Relaxed structures: Pnma SrTa2O6(100) on Amm2 BaTiO3(010)

1 cell of SrTa2O6(100) on 2 of BaTiO3(010), with [001] along [001]; the film is strained by +4.2% and +1.3% in the plane and −1.5% along its normal. The learned potential PET-MAD placed the film on the substrate, for up to three pairs of terminations. DFT then relaxed up to 6 Å on each side of the interface, with the rest of the substrate held and the rest of the film rigid, and the same atoms of each slab alone.

The interface (14 Ba, 90 O, 8 Sr, 16 Ta and 14 Ti atoms), relaxed in r2SCAN+rVV10:
142
Lattice="0 5.6833 0 -7.9432 0 0 0 0 56" pbc="T T F"
O -5.959 1.417 7.414
O -1.988 1.417 7.414
Ba -7.94 0.006 8.474
Ba -3.968 0.006 8.474
O -3.977 3.015 8.571
O -0.005 3.015 8.571
Ti -5.948 2.628 8.657
Ti -1.976 2.628 8.657
O -5.961 4.432 9.957
O -1.989 4.432 9.957
O -5.957 1.513 10.077
O -1.985 1.513 10.077
O -3.975 0.065 11.406
O -0.003 0.065 11.406
Ti -5.951 5.599 11.403
Ti -1.98 5.599 11.403
Ba -7.94 2.854 11.456
Ba -3.969 2.854 11.456
O -5.957 4.354 12.82
O -1.986 4.354 12.82
O -5.957 1.513 12.867
O -1.986 1.513 12.867
Ba -3.972 0.007 14.261
Ba 0 0.007 14.261
Ti -5.957 2.783 14.261
Ti -1.986 2.783 14.261
O -3.972 2.919 14.261
O 0 2.919 14.261
O -5.957 1.513 15.654
O -1.986 1.513 15.654
O -5.957 4.354 15.701
O -1.986 4.354 15.701
O -3.972 0.078 17.095
O 0 0.078 17.095
Ba -3.972 2.849 17.095
Ba 0 2.849 17.095
Ti -5.957 5.625 17.095
Ti -1.986 5.625 17.095
O -5.957 1.513 18.535
O -1.986 1.513 18.535
O -5.957 4.354 18.488
O -1.986 4.354 18.488
Ba -3.972 0.007 19.929
Ba 0 0.007 19.929
Ti -5.957 2.783 19.929
Ti -1.986 2.783 19.929
O -3.972 2.919 19.929
O 0 2.919 19.929
O -5.95 1.523 21.319
O -1.982 1.523 21.318
O -5.952 4.366 21.379
O -1.978 4.365 21.374
O -7.914 0.089 22.757
O -3.941 0.077 22.764
Ba -3.988 2.857 22.778
Ba -0.01 2.855 22.757
Ti -6.009 5.632 22.767
Ti -2.027 5.627 22.759
O -5.947 1.541 24.202
O -1.97 1.541 24.196
O -5.965 4.375 24.172
O -1.952 4.378 24.163
Ba -3.986 0.01 25.544
Ba -0.016 0.001 25.592
Ti -6.066 2.789 25.627
Ti -2.017 2.779 25.61
O -7.912 2.893 25.578
O -3.912 2.966 25.605
O -2.098 1.448 26.931
O -5.824 1.461 26.933
O -5.932 4.356 27.1
O -1.989 4.354 27.109
Sr -3.959 2.908 28.18
O -7.939 0.265 28.336
Ta -1.944 0.048 28.467
Ta -6.006 0.052 28.469
O -3.968 5.606 28.466
O -5.739 1.748 29.541
O -2.195 1.747 29.537
O -6.205 4.666 30.067
O -1.736 4.663 30.069
O -7.917 2.636 31.015
Ta -5.838 2.931 31.009
Ta -1.846 2.898 30.996
O -3.963 3.337 31.001
Sr -7.93 0.071 32.083
O -5.729 1.446 32.302
O -2.181 1.453 32.3
O -6.172 3.942 32.803
O -1.752 3.941 32.795
Sr -3.963 5.337 32.946
O -7.931 1.975 33.967
Ta -6.119 2.44 34.072
Ta -2.102 2.499 34.087
O -3.946 2.833 34.134
O -5.579 0.667 34.838
O -2.316 0.655 34.833
O -6.287 3.498 35.66
O -1.615 3.51 35.654
Ta -6.075 5.342 36.406
Ta -2.148 5.283 36.421
O -7.917 5.677 36.366
O -3.958 4.816 36.529
Sr -7.936 2.497 37.549
O -5.724 1.101 37.697
O -2.198 1.102 37.689
O -6.174 4.313 38.215
O -1.755 4.311 38.221
Sr -3.967 2.914 38.361
O -7.939 0.589 39.388
Ta -5.827 0.073 39.507
Ta -1.812 0.127 39.492
O -3.979 5.418 39.551
O -5.614 1.917 40.25
O -2.343 1.905 40.253
O -6.312 4.748 41.078
O -1.64 4.758 41.081
O -0.01 2.578 41.779
Ta -1.857 2.912 41.826
Ta -5.784 2.97 41.842
O -3.969 3.428 41.949
Sr -7.936 0.07 42.969
O -5.728 1.47 43.109
O -2.205 1.47 43.114
O -6.17 3.942 43.662
O -1.746 3.933 43.654
Sr -3.967 5.339 43.753
O -7.934 2.013 44.813
Ta -6.112 2.425 44.923
Ta -2.132 2.471 44.922
O -3.959 2.855 44.916
O -2.325 0.633 45.556
O -5.561 0.654 45.553
O -6.239 3.217 46.685
O -1.685 3.222 46.669
O -7.916 5.371 46.721
Ta -2.081 5.13 47.031
Ta -5.95 5.162 47.014
O -3.972 4.811 47.086
Sr -0.02 1.847 48.064
O -1.821 0.31 48.578
O -6.096 0.368 48.56

The strained slab of Pnma SrTa2O6(100) alone (48 O, 8 Sr and 16 Ta atoms), relaxed in r2SCAN+rVV10:
72
Lattice="0 5.6833 0 -7.9432 0 0 0 0 34.56" pbc="T T F"
O -5.814 5.132 6.667
O -2.192 5.116 6.657
Sr -4.006 3.589 7.128
O -0.046 0.621 8.121
Ta -6.118 0.3 8.21
Ta -2.045 0.281 8.226
O -3.979 0.044 8.549
O -5.667 2.201 8.556
O -2.29 2.229 8.557
O -6.35 4.785 9.676
O -1.611 4.804 9.685
O -7.931 2.566 10.307
Ta -5.786 3.014 10.322
Ta -1.817 2.963 10.3
O -3.964 3.418 10.413
Sr -0.001 0.09 11.512
O -5.724 1.494 11.573
O -2.207 1.502 11.573
O -6.169 3.962 12.123
O -1.749 3.96 12.115
Sr -3.96 5.356 12.266
O -7.928 1.994 13.287
Ta -6.115 2.459 13.393
Ta -2.098 2.518 13.407
O -3.943 2.853 13.454
O -5.576 0.687 14.158
O -2.313 0.675 14.153
O -6.283 3.517 14.98
O -1.611 3.529 14.974
O -7.914 0.013 15.686
Ta -2.145 5.302 15.741
Ta -6.072 5.362 15.726
O -3.955 4.836 15.849
Sr -7.933 2.516 16.869
O -5.721 1.121 17.017
O -2.195 1.121 17.009
O -6.17 4.332 17.535
O -1.752 4.33 17.541
Sr -3.964 2.933 17.681
O -7.936 0.608 18.708
Ta -5.824 0.092 18.827
Ta -1.809 0.146 18.812
O -3.976 5.437 18.872
O -5.611 1.936 19.57
O -2.339 1.924 19.573
O -6.308 4.767 20.398
O -1.637 4.777 20.402
O -0.007 2.597 21.1
Ta -1.854 2.932 21.146
Ta -5.781 2.99 21.162
O -3.966 3.447 21.269
Sr -7.933 0.089 22.289
O -5.724 1.489 22.43
O -2.202 1.49 22.434
O -6.167 3.961 22.982
O -1.742 3.952 22.974
Sr -3.964 5.359 23.074
O -7.931 2.032 24.133
Ta -6.109 2.444 24.243
Ta -2.129 2.49 24.242
O -3.956 2.874 24.236
O -5.558 0.674 24.873
O -2.322 0.652 24.876
O -6.236 3.236 26.005
O -1.682 3.241 25.989
O -7.913 5.39 26.041
Ta -5.947 5.181 26.335
O -3.969 4.83 26.406
Ta -2.078 5.149 26.351
Sr -0.017 1.866 27.384
O -1.818 0.329 27.898
O -6.093 0.387 27.88
